SbPTeSe2 (Cm)

SbPTeSe2 was derived from SbAsTe3 (C2/m; itself a constructed crystal) by replacing 66.7% of the Te by Se in an ordered pattern, then replacing As by P.

Our DFT code relaxed the cell in r2SCAN+D3(BJ), with our DFT code's soft PAW datasets, plane waves to 500 eV, Gaussian smearing of 0.1 eV. That geometry also served for the hybrid HSE06+D3(BJ) (VASP). A copy was also relaxed with rVV10 (our DFT code).

Computing times, on virtual CPUs of a shared Intel Xeon server
Method | k-points | One run
r2SCAN+D3(BJ) (our DFT code) | 8×8×3 | 2.6 min on 2 CPUs
rVV10 (our DFT code) | 8×8×3 | 2.2 min on 1 CPU
r2SCAN+rVV10 (our DFT code) | 8×8×3 | 75 s on 2 CPUs
HSE06+D3(BJ) (VASP) | 5×5×2 | not given
One run is the wall time to compute the 10-atom cell from scratch, at fixed geometry with those k-points, plus any analysis of its bands, orbitals and charges, which differs between methods.

Spin-orbit coupling is left out of the properties listed below, though the crystal holds Sb and Te. The formation energy's elemental references include orthorhombic P.

The crystal is monoclinic (Cm). Its primitive cell in fractional coordinates:
a, b, c = 7.31, 7.31, 10.057 Å; α, β, γ = 96.11°, 96.11°, 31.02°
P 0.3831 0.3831 0.568
P 0.6212 0.6212 0.431
Sb 0.1881 0.1881 0.1376
Sb 0.796 0.796 0.8558
Se 0.0371 0.0371 0.328
Se 0.2378 0.2378 0.6421
Se 0.7596 0.7596 0.3329
Se 0.6204 0.6204 0.9499
Te 0.975 0.975 0.7033
Te 0.3817 0.3817 0.0514

Method | Band gap (eV) | Formation energy (eV/atom) | Volume per atom (Å³) | Highest phonon at Γ (cm⁻¹)
r2SCAN+D3(BJ) | 0.13 | −0.053 | 27.53 | 349
HSE06+D3(BJ) | 0.33 | n/a | n/a | n/a
rVV10 | 0.17 | −0.044 | 28.32 | 307

At 0 K, r2SCAN+D3(BJ) finds it unstable, with imaginary vibration at the zone centre (down to 91i cm⁻¹).